Relaxed point defects in CsSmMgSe3 (Cmcm)

Each is one defect in a periodic cell, named by the atoms that it adds and removes. Nearby atoms may have rearranged, and its site needn't be the most stable one. Unless it was free, the lattice is the bulk crystal's, which may come from another functional.

Cs in place of one Se atom (Cs9Mg8Se23Sm8, charge +3), loosely relaxed in r2SCAN:
48
Lattice="6.4762 8.023 0 4.3175 0 11.3708 10.7937 -8.023 0" pbc="T T T"
Sm 4.24 -0.02 0
Sm 13.352 0.477 0.009
Cs 11.038 -3.159 0.166
Se 6.543 -1.866 0.607
Se 14.973 -1.777 0.64
Se 8.613 6.12 0.653
Se 10.808 -7.135 2.848
Se 4.314 0.776 2.828
Se 8.493 0.902 2.824
Cs 6.432 3.881 2.822
Cs 10.751 3.953 2.833
Mg 6.438 -0.715 2.857
Mg 2.127 -0.641 2.872
Mg 15.152 -0.588 2.861
Se 13.084 1.004 2.872
Mg 10.807 0.052 3.159
Cs 13.163 -4.3 3.293
Cs 8.629 -4.236 3.476
Se 10.862 -1.814 4.8
Se 15.131 -1.851 5.018
Se 6.444 -1.958 5.05
Se 8.578 6.103 5.053
Sm 4.295 -0.078 5.668
Sm 8.559 -0.062 5.711
Sm 17.279 0.005 5.734
Sm 13.029 0.014 5.791
Se 6.466 1.845 6.243
Se 10.78 1.837 6.196
Se 12.941 -6.155 6.317
Se 15.132 1.887 6.521
Cs 15.149 -3.869 7.808
Cs 8.619 4.219 8.317
Mg 10.701 0.664 8.441
Cs 12.9 4.203 8.438
Cs 10.763 -3.797 8.521
Se 8.596 -0.844 8.518
Mg 19.514 0.646 8.5
Mg 6.453 0.674 8.486
Se 10.812 7.177 8.538
Se 12.917 -0.826 8.638
Se 17.311 -0.793 8.702
Mg 15.12 0.582 8.679
Se 13.202 -5.874 10.582
Se 10.574 2.063 10.58
Se 6.468 1.928 10.698
Se 15.09 1.617 11.012
Sm 12.547 0.338 11.339
Sm 4.392 -0.032 11.369

Cs in place of one Se atom (Cs9Mg8Se23Sm8, charge -1), relaxed in r2SCAN:
48
Lattice="6.4762 8.023 0 4.3175 0 11.3708 10.7937 -8.023 0" pbc="T T T"
Sm 4.288 -0.156 0.028
Sm 8.675 0.045 0.036
Sm 6.37 7.773 0.036
Sm 13.211 0.097 0.16
Se 8.691 5.969 0.642
Se 15.054 -2.115 0.721
Se 6.571 -1.94 0.732
Se 10.897 -1.706 0.668
Cs 10.598 -4.927 1.238
Mg 15.429 -0.338 2.718
Se 4.253 0.772 2.815
Cs 6.504 3.833 2.769
Cs 10.775 3.874 2.764
Mg 8.309 7.399 2.795
Mg 6.47 -0.598 2.868
Mg 10.803 -0.571 2.904
Se 8.617 0.88 2.887
Se 12.894 0.909 2.98
Cs 13.361 -4.101 3.303
Cs 8.291 -4.206 3.773
Se 15.122 -1.799 4.963
Se 8.636 6.039 5.005
Se 10.789 -1.899 5.074
Se 6.461 -1.822 5.096
Sm 4.237 -0.091 5.625
Sm 17.271 -0.084 5.64
Sm 12.968 0.022 5.713
Sm 8.639 0.075 5.721
Se 12.905 -6.174 6.209
Se 6.425 1.847 6.368
Se 10.807 1.907 6.423
Se 15.15 1.83 6.499
Cs 15.087 -3.868 8.188
Mg 19.416 0.466 8.353
Se 17.291 -0.956 8.539
Se 8.642 -0.897 8.508
Mg 6.403 0.485 8.515
Se 10.75 7.029 8.462
Cs 10.795 -3.881 8.603
Se 12.971 -0.873 8.585
Mg 10.803 0.581 8.579
Mg 15.193 0.526 8.654
Cs 8.569 4.083 8.652
Cs 12.947 4.111 8.705
Se 12.976 -6.138 10.342
Se 6.478 1.721 10.692
Se 10.759 1.834 10.764
Se 15.183 1.911 10.764

Cs in place of one Se atom (Cs9Mg8Se23Sm8, charge +2, atomic moments summing to 0.3 μB), relaxed in r2SCAN:
48
Lattice="6.4762 8.023 0 4.3175 0 11.3708 10.7937 -8.023 0" pbc="T T T"
Sm 4.302 -0.053 0.026
Sm 8.447 0.339 0.038
Sm 13.128 0.43 0.041
Sm 6.513 7.967 0.008
Se 14.928 -1.772 0.632
Se 6.627 -1.835 0.651
Se 8.62 6.11 0.681
Se 10.794 -7.142 2.843
Mg 15.083 -0.532 2.828
Mg 10.813 -0.41 2.804
Cs 6.432 3.877 2.798
Mg 2.132 -0.638 2.881
Mg 6.51 -0.642 2.882
Se 4.322 0.781 2.859
Se 8.598 0.941 2.882
Se 12.981 1.01 2.896
Cs 10.776 3.921 2.898
Cs 13.098 -4.273 3.27
Cs 8.6 -4.197 3.36
Se 10.85 -1.822 4.925
Se 15.084 -1.814 4.975
Se 6.503 -1.905 5.075
Se 8.575 6.104 5.065
Sm 4.314 -0.09 5.687
Sm 8.659 0.017 5.701
Sm 17.246 0 5.716
Sm 12.949 0.079 5.736
Se 12.928 -6.185 6.333
Se 6.47 1.848 6.291
Se 10.796 1.918 6.37
Se 15.128 1.921 6.415
Cs 15.102 -3.855 7.689
Cs 8.62 4.202 8.441
Cs 10.777 -3.779 8.503
Se 8.636 -0.829 8.542
Mg 6.473 0.645 8.518
Mg 19.457 0.604 8.529
Cs 12.943 4.217 8.505
Se 10.8 7.168 8.549
Se 12.975 -0.805 8.649
Mg 10.765 0.654 8.551
Mg 15.105 0.678 8.601
Se 17.233 -0.805 8.679
Se 13.097 -5.974 10.638
Se 6.488 1.869 10.738
Se 10.667 2.012 10.712
Se 15.095 1.962 10.789
Cs 15.298 -3.315 11.319

Cs in place of one Sm atom (Cs9Mg8Se24Sm7, charge -2), relaxed in r2SCAN:
48
Lattice="6.4762 8.023 0 4.3175 0 11.3708 10.7937 -8.023 0" pbc="T T T"
Sm 12.963 -0.011 0.032
Se 6.533 -1.865 0.634
Se 10.726 -1.889 0.671
Se 9.01 5.951 0.798
Se 14.745 -2.077 0.859
Cs 8.622 -4.201 2.695
Cs 6.482 3.904 2.72
Mg 2.159 -0.619 2.818
Mg 6.473 -0.571 2.793
Mg 10.791 -0.61 2.838
Se 4.324 0.931 2.776
Se 8.649 0.897 2.824
Mg 15.101 -0.665 2.892
Se 12.942 0.869 2.9
Cs 12.869 -4.23 2.976
Cs 10.875 3.847 2.96
Se 17.239 0.849 3.101
Se 6.502 -1.853 4.961
Se 10.778 -1.881 5.02
Se 8.663 6.135 5.019
Se 15.079 -1.931 5.116
Sm 4.314 0.074 5.601
Sm 8.625 0.021 5.65
Sm 12.968 -0.016 5.709
Sm 17.279 -0.064 5.756
Se 6.513 1.935 6.247
Se 12.934 -6.126 6.343
Se 10.815 1.886 6.34
Se 15.089 1.861 6.399
Se 4.35 -0.852 8.248
Cs 10.722 -3.844 8.42
Cs 8.715 4.231 8.389
Se 8.65 -0.862 8.462
Se 12.944 -0.895 8.532
Mg 10.804 0.614 8.523
Mg 19.437 0.622 8.54
Mg 6.485 0.663 8.466
Se 17.268 -0.924 8.585
Mg 15.118 0.575 8.565
Cs 15.108 -3.898 8.656
Cs 12.97 4.2 8.656
Se 6.835 2.066 10.507
Se 12.596 -5.959 10.57
Se 10.859 1.898 10.687
Se 15.066 1.87 10.725
Sm 8.631 0.012 11.332
Sm 12.953 0.005 11.361
Cs 10.794 8.002 11.363

Cs in place of one Sm atom (Cs9Mg8Se24Sm7, charge -1, atomic moments summing to 0.6 μB), relaxed in r2SCAN:
48
Lattice="6.4762 8.023 0 4.3175 0 11.3708 10.7937 -8.023 0" pbc="T T T"
Sm 12.918 -0.029 0.034
Se 6.519 -1.879 0.635
Se 10.724 -1.912 0.676
Se 9.024 5.961 0.784
Se 14.749 -2.082 0.85
Cs 8.622 -4.217 2.787
Mg 2.165 -0.604 2.827
Mg 6.479 -0.585 2.815
Se 4.339 0.918 2.772
Se 8.647 0.883 2.82
Cs 6.483 3.891 2.803
Mg 15.095 -0.655 2.9
Mg 10.784 -0.624 2.856
Se 12.927 0.859 2.886
Cs 12.89 -4.238 3.048
Cs 10.855 3.826 3.026
Se 17.241 0.846 3.088
Se 6.504 -1.859 4.981
Se 10.776 -1.882 5.038
Se 8.66 6.141 5.016
Se 15.079 -1.923 5.118
Sm 4.317 0.067 5.608
Sm 17.276 -0.06 5.748
Sm 8.626 0.018 5.66
Sm 12.965 -0.013 5.701
Se 6.512 1.928 6.246
Se 12.931 -6.135 6.346
Se 10.815 1.887 6.323
Se 15.09 1.864 6.378
Cs 10.741 -3.824 8.348
Se 4.35 -0.849 8.263
Cs 8.695 4.237 8.319
Se 8.665 -0.854 8.474
Se 12.945 -0.879 8.539
Mg 10.809 0.627 8.505
Mg 15.113 0.589 8.543
Mg 19.431 0.606 8.533
Mg 6.493 0.655 8.461
Cs 15.109 -3.887 8.571
Se 17.254 -0.911 8.586
Cs 12.972 4.218 8.564
Se 6.826 2.075 10.517
Se 12.586 -5.967 10.583
Se 10.865 1.92 10.683
Se 15.077 1.884 10.724
Sm 8.674 0.036 11.325
Sm 12.955 0.006 11.364
Cs 10.795 8 11.364

Sm in place of one Se atom (Cs8Mg8Se23Sm9, charge +1, atomic moments summing to 1 μB), relaxed in r2SCAN:
48
Lattice="6.4762 8.023 0 4.3175 0 11.3708 10.7937 -8.023 0" pbc="T T T"
Sm 10.873 -7.94 0.046
Sm 4.356 0.031 0.032
Sm 12.978 0.177 0.039
Sm 8.636 0.482 0.137
Se 15.101 -1.738 0.58
Se 6.641 -1.861 0.653
Se 8.638 6.19 0.67
Mg 10.633 -1.014 2.522
Mg 15.129 -0.601 2.827
Cs 6.498 3.862 2.795
Se 10.824 -7.156 2.89
Cs 13.054 -4.226 2.866
Mg 2.19 -0.633 2.898
Mg 6.595 -0.627 2.898
Se 12.87 0.707 2.874
Se 4.389 0.785 2.874
Cs 10.845 3.841 2.906
Se 8.691 0.906 2.96
Cs 8.513 -4.402 3.475
Se 10.793 -1.992 4.968
Se 15.171 -1.95 4.963
Se 6.513 -1.91 5.083
Se 8.669 6.097 5.072
Sm 12.935 -0.151 5.66
Sm 4.365 -0.029 5.72
Sm 8.735 -0.036 5.714
Sm 17.301 -0.041 5.726
Se 12.978 -6.123 6.295
Se 6.57 1.845 6.312
Se 15.063 1.737 6.427
Se 10.905 1.788 6.418
Cs 15.334 -3.863 7.917
Cs 10.672 -3.885 8.164
Mg 6.547 0.666 8.546
Cs 8.694 4.243 8.543
Cs 12.92 4.217 8.535
Mg 13.007 -7.252 8.556
Se 8.665 -0.869 8.588
Se 17.363 -0.767 8.601
Se 4.337 -0.734 8.587
Mg 15.119 0.544 8.648
Mg 10.834 0.562 8.613
Se 13 -0.986 8.757
Se 13.017 -5.82 10.729
Se 6.536 1.96 10.732
Se 10.682 2.025 10.68
Se 15.207 2.076 10.679
Sm 13.579 -2.785 11.16

Sm in place of one Se atom (Cs8Mg8Se23Sm9, charge +3), loosely relaxed in r2SCAN:
48
Lattice="6.4762 8.023 0 4.3175 0 11.3708 10.7937 -8.023 0" pbc="T T T"
Sm 4.398 -0.154 0.024
Sm 8.545 -0.066 0.019
Sm 12.907 -0.246 0.114
Sm 10.809 -5.101 0.733
Se 6.463 -2.001 0.727
Se 8.694 6.007 0.721
Se 10.79 -2.232 0.818
Se 15.08 -2.09 0.801
Mg 1.943 -0.407 2.731
Mg 15.342 -0.437 2.783
Se 8.661 0.715 2.848
Se 12.974 0.754 2.844
Se 4.264 0.893 2.766
Mg 6.436 -0.65 2.881
Cs 6.582 3.762 2.899
Cs 10.742 3.783 2.906
Mg 10.8 -0.736 2.963
Cs 13.25 -4.04 3.487
Cs 8.364 -4.137 3.565
Se 8.523 6.286 4.903
Se 15.255 -1.728 4.984
Se 6.387 -1.84 5.113
Se 10.823 -1.922 5.177
Sm 4.249 0.036 5.559
Sm 8.633 0.007 5.703
Sm 12.982 0.023 5.732
Sm 17.292 0.056 5.867
Se 6.446 1.893 6.298
Se 10.815 1.876 6.341
Se 12.942 -6.063 6.43
Se 15.128 1.91 6.486
Cs 15.163 -3.727 7.992
Cs 8.629 4.094 8.297
Mg 6.408 0.543 8.414
Se 10.755 7.066 8.396
Mg 10.794 0.588 8.521
Mg 19.498 0.611 8.539
Se 12.966 -0.897 8.564
Se 17.344 -0.856 8.606
Se 8.586 -0.835 8.551
Mg 15.109 0.58 8.637
Cs 12.974 4.088 8.576
Cs 10.749 -3.848 8.693
Se 6.333 1.752 10.717
Se 10.782 1.797 10.752
Se 13.019 -6.315 10.875
Se 15.162 1.668 10.899
Sm 10.784 7.388 11.2

Sm in place of one Se atom (Cs8Mg8Se23Sm9, charge +5), relaxed in r2SCAN:
48
Lattice="6.4762 8.023 0 4.3175 0 11.3708 10.7937 -8.023 0" pbc="T T T"
Sm 13.167 -0.16 0.039
Sm 4.439 -0.005 0.107
Sm 8.397 -0.184 0.198
Se 8.609 6.397 0.603
Se 15.263 -1.744 0.666
Se 6.401 -1.972 0.81
Se 10.863 -1.851 0.795
Se 12.88 0.984 2.711
Cs 6.589 3.915 2.692
Se 10.867 -6.846 2.768
Mg 15.215 -0.288 2.77
Se 4.351 0.954 2.843
Mg 2.158 -0.457 2.855
Se 8.647 0.827 2.864
Cs 13.144 -4.012 3.048
Mg 6.44 -0.591 3.02
Mg 10.779 -0.551 2.979
Cs 10.674 3.947 3.331
Cs 8.55 -4.079 3.368
Se 15.18 -1.494 4.92
Se 10.902 -1.848 5.114
Se 8.528 6.351 5.073
Se 6.433 -1.842 5.197
Sm 12.914 0.19 5.517
Sm 17.349 0.362 5.582
Sm 4.308 0.091 5.691
Sm 8.678 -0.014 5.776
Se 6.605 1.9 6.13
Se 13.003 -5.867 6.391
Se 10.843 1.906 6.467
Se 14.989 1.98 6.581
Cs 15.624 -3.665 7.186
Mg 15.083 0.131 8.181
Cs 10.54 -3.724 8.258
Cs 8.797 4.287 8.431
Mg 12.986 -7.17 8.516
Mg 6.426 0.907 8.452
Cs 12.842 4.377 8.514
Se 17.373 -0.727 8.592
Se 4.309 -0.608 8.562
Mg 10.866 0.549 8.571
Se 8.547 -0.631 8.656
Se 13.097 -1.252 8.819
Se 16.753 -5.447 10.433
Sm 14.473 -3.798 10.352
Se 12.725 -5.896 10.804
Se 10.969 1.825 10.753
Sm 15.18 -7.827 11.347

Sm in place of one Se atom (Cs8Mg8Se23Sm9, charge -1, atomic moments summing to 1 μB), loosely relaxed in r2SCAN:
48
Lattice="6.4762 8.023 0 4.3175 0 11.3708 10.7937 -8.023 0" pbc="T T T"
Sm 12.96 -0.214 0.006
Sm 4.282 -0.067 0.042
Sm 8.629 -0.138 0.003
Se 10.764 -2.156 0.748
Se 14.992 -2.14 0.747
Se 6.452 -1.977 0.72
Se 8.794 5.922 0.685
Sm 10.806 -5.835 1.525
Mg 1.926 -0.31 2.675
Mg 15.337 -0.325 2.707
Se 8.665 0.786 2.839
Se 12.853 0.805 2.811
Se 4.394 0.921 2.8
Mg 10.781 -0.74 2.868
Mg 6.472 -0.603 2.851
Cs 10.736 3.85 2.925
Cs 6.556 3.89 2.956
Cs 8.356 -4.135 3.31
Cs 13.24 -4.021 3.336
Se 8.553 6.347 4.909
Se 15.213 -1.667 5.002
Se 10.789 -1.881 5.127
Se 6.436 -1.826 5.069
Sm 17.283 0.379 5.356
Sm 12.981 0.049 5.639
Sm 4.25 0.051 5.603
Sm 8.634 0.043 5.71
Se 13.018 -5.994 6.447
Se 6.489 1.925 6.369
Se 10.786 1.929 6.392
Se 15.03 2.014 6.446
Cs 15.181 -3.782 8.361
Se 10.776 7.09 8.394
Se 8.605 -0.853 8.534
Se 12.961 -0.89 8.514
Se 17.317 -0.807 8.471
Mg 6.399 0.572 8.516
Mg 10.796 0.578 8.533
Mg 15.148 0.575 8.517
Mg 19.473 0.599 8.538
Cs 8.6 4.134 8.617
Cs 10.783 -3.894 8.711
Cs 12.954 4.124 8.692
Se 6.386 1.808 10.734
Se 10.825 1.789 10.741
Se 13.003 -6.28 10.825
Se 15.119 1.716 10.78
Sm 10.793 7.498 11.352

Sm in place of one Se atom (Cs8Mg8Se23Sm9, charge -3), loosely relaxed in r2SCAN:
48
Lattice="6.4762 8.023 0 4.3175 0 11.3708 10.7937 -8.023 0" pbc="T T T"
Sm 13.005 -0.215 0.021
Sm 4.245 -0.084 0.054
Se 6.474 -1.976 0.702
Se 8.787 5.867 0.703
Se 14.981 -2.21 0.766
Se 10.765 -2.142 0.756
Sm 10.799 -5.853 1.534
Mg 15.386 -0.287 2.682
Mg 1.876 -0.239 2.663
Mg 6.477 -0.586 2.82
Se 8.666 0.816 2.821
Se 12.838 0.832 2.807
Se 4.418 0.966 2.771
Mg 10.779 -0.722 2.868
Cs 10.748 3.901 2.95
Cs 6.527 3.949 2.993
Cs 8.407 -4.134 3.308
Cs 13.19 -4.027 3.32
Se 8.561 6.367 4.899
Se 6.426 -1.792 5.042
Se 15.21 -1.661 4.982
Se 10.795 -1.862 5.129
Sm 17.28 0.422 5.287
Sm 4.226 0.099 5.562
Sm 13.008 0.057 5.61
Sm 8.632 0.054 5.7
Se 10.791 1.936 6.398
Se 6.495 1.956 6.386
Se 12.999 -5.973 6.495
Se 15.035 2.029 6.487
Se 10.777 7.095 8.337
Cs 15.158 -3.828 8.503
Se 8.612 -0.876 8.511
Se 12.967 -0.918 8.496
Se 17.301 -0.868 8.505
Mg 15.163 0.549 8.525
Mg 6.404 0.553 8.502
Mg 10.807 0.555 8.521
Mg 19.442 0.559 8.537
Cs 10.786 -3.913 8.717
Cs 8.616 4.126 8.687
Cs 12.946 4.104 8.777
Se 6.362 1.768 10.729
Se 10.816 1.766 10.72
Se 13.025 -6.295 10.813
Se 15.13 1.737 10.764
Sm 10.779 7.398 11.307
Sm 12.976 -0.14 11.355

Sm in place of one Se atom (Cs8Mg8Se23Sm9, charge +2, atomic moments summing to 0.5 μB), relaxed in r2SCAN:
48
Lattice="6.4762 8.023 0 4.3175 0 11.3708 10.7937 -8.023 0" pbc="T T T"
Sm 0.097 0.045 0.049
Sm 4.298 0.062 0.024
Sm 13.072 0.279 0.044
Sm 8.626 0.586 0.125
Se 15.088 -1.723 0.561
Se 6.684 -1.852 0.686
Se 8.656 6.18 0.671
Mg 10.673 -0.973 2.511
Mg 15.135 -0.614 2.823
Cs 6.491 3.858 2.837
Se 10.827 -7.174 2.888
Cs 13.057 -4.246 2.882
Mg 2.193 -0.653 2.911
Mg 6.589 -0.623 2.94
Se 12.879 0.721 2.871
Se 4.391 0.771 2.865
Se 8.699 0.887 2.946
Cs 10.841 3.839 3.004
Cs 8.529 -4.402 3.502
Se 10.803 -1.983 4.931
Se 15.157 -1.95 4.959
Se 6.524 -1.921 5.103
Se 8.658 6.097 5.096
Sm 12.936 -0.149 5.641
Sm 17.284 -0.052 5.72
Sm 4.369 -0.045 5.715
Sm 8.739 -0.044 5.725
Se 12.966 -6.153 6.288
Se 6.578 1.835 6.288
Se 15.05 1.736 6.413
Se 10.913 1.771 6.431
Cs 15.329 -3.887 7.853
Cs 10.667 -3.871 8.088
Mg 6.544 0.667 8.526
Mg 19.487 0.741 8.534
Cs 8.692 4.242 8.516
Cs 12.913 4.233 8.492
Se 8.667 -0.872 8.6
Se 4.339 -0.738 8.586
Mg 10.833 0.552 8.623
Mg 15.126 0.58 8.627
Se 17.336 -0.768 8.654
Se 13.032 -0.979 8.825
Se 13.035 -5.809 10.71
Se 6.522 1.953 10.728
Se 10.671 2.03 10.689
Se 15.213 2.078 10.687
Sm 13.439 -2.862 11.147

Sm in place of one Se atom (Cs8Mg8Se23Sm9, charge +4, atomic moments summing to 0.3 μB), relaxed in r2SCAN:
48
Lattice="6.4762 8.023 0 4.3175 0 11.3708 10.7937 -8.023 0" pbc="T T T"
Sm 13.022 -0.065 0.012
Sm 4.548 -0.121 0.112
Sm 8.579 -0.003 0.148
Se 15.195 -1.676 0.552
Se 8.601 6.44 0.561
Se 6.602 -1.961 0.761
Se 10.848 -1.9 0.873
Mg 15.188 -0.315 2.703
Cs 6.573 3.949 2.651
Se 10.848 -6.887 2.792
Mg 2.152 -0.457 2.837
Se 4.397 0.9 2.817
Se 12.894 0.945 2.793
Cs 13.12 -4.069 2.95
Se 8.694 0.877 2.886
Mg 6.534 -0.602 2.985
Mg 10.805 -0.553 3.034
Cs 10.75 3.926 3.33
Cs 8.576 -4.137 3.409
Se 15.207 -1.636 4.765
Se 8.572 6.305 5.036
Se 10.873 -1.89 5.146
Se 6.474 -1.83 5.176
Sm 13.008 0.027 5.645
Sm 17.287 0.228 5.648
Sm 4.313 0.083 5.68
Sm 8.694 0.022 5.786
Se 6.597 1.921 6.143
Se 12.96 -5.939 6.346
Se 10.914 1.855 6.453
Se 15.011 1.9 6.584
Cs 15.519 -3.651 7.192
Cs 10.523 -3.739 8.252
Mg 12.947 -7.21 8.507
Mg 6.403 0.947 8.471
Cs 8.765 4.299 8.461
Cs 12.84 4.372 8.486
Se 17.329 -0.752 8.559
Se 4.312 -0.6 8.557
Mg 10.887 0.53 8.578
Se 8.538 -0.611 8.654
Mg 15.078 0.484 8.655
Se 13.102 -1.227 8.755
Se 16.613 -5.362 10.382
Sm 14.329 -3.691 10.361
Se 10.938 1.846 10.741
Se 12.66 -5.871 10.764
Sm 15.138 -7.771 11.349

Sm in place of one Se atom (Cs8Mg8Se23Sm9, charge -2, atomic moments summing to 0.5 μB), loosely relaxed in r2SCAN:
48
Lattice="6.4762 8.023 0 4.3175 0 11.3708 10.7937 -8.023 0" pbc="T T T"
Sm 4.309 -0.089 0.036
Se 6.473 -1.987 0.721
Se 8.795 5.91 0.698
Se 10.753 -2.183 0.756
Se 14.985 -2.174 0.762
Sm 10.798 -5.828 1.536
Mg 1.944 -0.313 2.671
Mg 15.322 -0.339 2.699
Mg 6.481 -0.595 2.84
Se 8.665 0.809 2.82
Se 12.834 0.803 2.793
Se 4.41 0.942 2.79
Mg 10.765 -0.74 2.859
Cs 10.744 3.883 2.946
Cs 6.539 3.941 2.972
Cs 8.352 -4.11 3.305
Cs 13.227 -4.004 3.338
Se 8.572 6.367 4.926
Se 15.213 -1.67 5.008
Se 10.783 -1.861 5.129
Se 6.426 -1.808 5.062
Sm 17.276 0.413 5.263
Sm 4.254 0.079 5.6
Sm 12.997 0.056 5.615
Sm 8.622 0.055 5.699
Se 10.786 1.926 6.383
Se 6.49 1.953 6.399
Se 15.04 2.023 6.445
Se 13 -5.99 6.466
Cs 15.168 -3.797 8.432
Se 10.776 7.092 8.393
Se 8.621 -0.863 8.523
Se 12.963 -0.916 8.486
Se 17.304 -0.838 8.464
Mg 6.41 0.559 8.518
Mg 10.816 0.571 8.52
Mg 15.148 0.561 8.498
Mg 19.449 0.577 8.539
Cs 10.78 -3.908 8.722
Cs 8.611 4.121 8.694
Cs 12.96 4.107 8.74
Se 15.126 1.73 10.748
Se 10.825 1.788 10.723
Se 13.004 -6.286 10.837
Se 6.382 1.78 10.755
Sm 17.264 -0.24 11.358
Sm 12.968 -0.14 11.351
Sm 10.78 7.495 11.354

Sm in place of one Cs atom (Cs7Mg8Se24Sm9, charge +2), loosely relaxed in r2SCAN:
48
Lattice="6.4762 8.023 0 4.3175 0 11.3708 10.7937 -8.023 0" pbc="T T T"
Sm 12.944 -0.074 0.009
Se 15.132 -1.966 0.632
Se 10.765 -1.951 0.651
Se 6.36 -1.943 0.842
Se 8.772 6.059 0.833
Cs 8.572 -4.248 2.835
Cs 12.912 -4.208 2.841
Mg 10.809 -0.679 2.84
Mg 15.057 -0.729 2.841
Mg 1.977 -0.402 2.838
Mg 6.7 -0.357 2.831
Se 4.322 0.68 2.831
Se 12.945 0.777 2.836
Se 17.125 0.867 2.832
Se 8.801 0.983 2.84
Cs 6.468 3.798 2.837
Sm 10.818 5.418 2.843
Se 6.37 -1.928 4.839
Se 8.773 6.055 4.841
Se 15.113 -1.994 5.033
Se 10.74 -1.931 5.043
Sm 12.949 -0.08 5.666
Sm 17.172 -0.071 5.698
Sm 8.744 0.058 5.692
Sm 4.327 0.068 5.758
Se 12.909 -6.233 6.28
Se 6.496 1.848 6.32
Se 15.105 1.804 6.318
Se 10.836 1.86 6.371
Cs 10.784 -3.909 8.412
Cs 15.089 -3.893 8.528
Se 8.634 -0.882 8.513
Se 17.276 -0.943 8.497
Mg 15.12 0.542 8.512
Mg 6.479 0.601 8.529
Mg 10.833 0.579 8.543
Mg 19.39 0.564 8.509
Cs 12.984 4.099 8.522
Se 10.805 7.131 8.516
Se 12.949 -0.916 8.551
Cs 8.651 4.115 8.648
Se 12.935 -6.196 10.693
Se 15.145 1.831 10.683
Se 6.441 1.813 10.759
Se 10.831 1.82 10.769
Sm 13.067 0.002 11.348
Sm 21.485 -0.015 11.348
Sm 8.64 0.053 11.276

Sm in place of one Cs atom (Cs7Mg8Se24Sm9, charge +1, atomic moments summing to 0.6 μB), relaxed in r2SCAN:
48
Lattice="6.4762 8.023 0 4.3175 0 11.3708 10.7937 -8.023 0" pbc="T T T"
Sm 12.945 -0.055 0.007
Se 15.107 -1.956 0.64
Se 10.782 -1.936 0.658
Se 6.513 -1.929 0.814
Se 8.61 6.069 0.799
Sm 10.814 5.52 2.671
Cs 12.923 -4.196 2.804
Mg 10.811 -0.659 2.842
Mg 15.055 -0.706 2.836
Mg 1.954 -0.387 2.837
Mg 6.728 -0.356 2.847
Se 4.326 0.711 2.843
Se 12.946 0.797 2.844
Se 17.115 0.905 2.838
Cs 6.479 3.81 2.822
Cs 8.563 -4.227 2.853
Se 8.813 1.003 2.853
Se 6.404 -1.913 4.844
Se 8.739 6.076 4.83
Se 10.758 -1.952 5.022
Se 15.113 -1.983 5.022
Sm 12.936 -0.073 5.679
Sm 17.21 -0.087 5.693
Sm 4.329 0.041 5.736
Sm 8.715 0 5.706
Se 12.916 -6.214 6.304
Se 15.117 1.795 6.322
Se 6.501 1.84 6.351
Se 10.814 1.825 6.393
Cs 10.791 -3.92 8.448
Se 17.276 -0.95 8.502
Se 8.63 -0.934 8.519
Mg 15.12 0.532 8.514
Mg 19.398 0.549 8.51
Cs 12.957 4.086 8.499
Se 10.804 7.121 8.515
Cs 15.099 -3.911 8.564
Se 12.95 -0.924 8.554
Mg 10.801 0.549 8.569
Mg 6.501 0.574 8.552
Cs 8.65 4.09 8.645
Se 12.935 -6.185 10.677
Se 15.147 1.854 10.664
Se 6.454 1.82 10.752
Se 10.811 1.827 10.759
Sm 21.52 -0.022 11.349
Sm 8.635 -0.06 11.366
Sm 13.035 0.02 11.36

Sm in place of one Mg atom (Cs8Mg7Se24Sm9, charge +1), loosely relaxed in r2SCAN:
48
Lattice="6.4762 8.023 0 4.3175 0 11.3708 10.7937 -8.023 0" pbc="T T T"
Sm 0.03 -0.009 -0.001
Sm 4.282 0.011 0.005
Se 10.791 -1.944 0.535
Se 6.452 -1.897 0.628
Se 15.132 -1.909 0.645
Se 8.636 6.119 0.64
Se 10.823 -7.18 2.844
Cs 8.674 -4.172 2.829
Cs 12.992 -4.235 2.843
Mg 6.388 -0.679 2.839
Mg 15.198 -0.68 2.847
Mg 2.159 -0.649 2.839
Sm 10.798 -0.476 2.844
Se 4.291 0.843 2.839
Se 8.402 0.934 2.84
Se 13.183 0.936 2.847
Cs 10.773 3.893 2.834
Cs 6.435 3.881 2.853
Se 6.454 -1.924 5.032
Se 8.626 6.128 5.043
Se 15.138 -1.898 5.057
Se 10.801 -1.949 5.152
Sm 4.297 -0.011 5.681
Sm 17.298 0.017 5.683
Sm 8.511 -0.007 5.768
Sm 13.077 0.022 5.76
Se 10.788 1.818 6.212
Se 12.964 -6.118 6.323
Se 6.449 1.894 6.347
Se 15.141 1.909 6.402
Cs 15.123 -3.837 8.507
Se 8.607 -0.852 8.532
Se 12.955 -0.835 8.529
Se 17.301 -0.843 8.528
Mg 6.444 0.647 8.549
Mg 10.759 0.631 8.457
Mg 19.464 0.651 8.508
Cs 8.632 4.18 8.499
Cs 12.943 4.176 8.535
Se 10.793 7.172 8.526
Cs 10.798 -3.847 8.576
Mg 15.149 0.636 8.59
Se 10.763 1.897 10.649
Se 12.984 -6.126 10.713
Se 6.471 1.907 10.729
Se 15.118 1.827 10.83
Sm 12.836 0.026 11.299
Sm 17.388 0.001 11.293
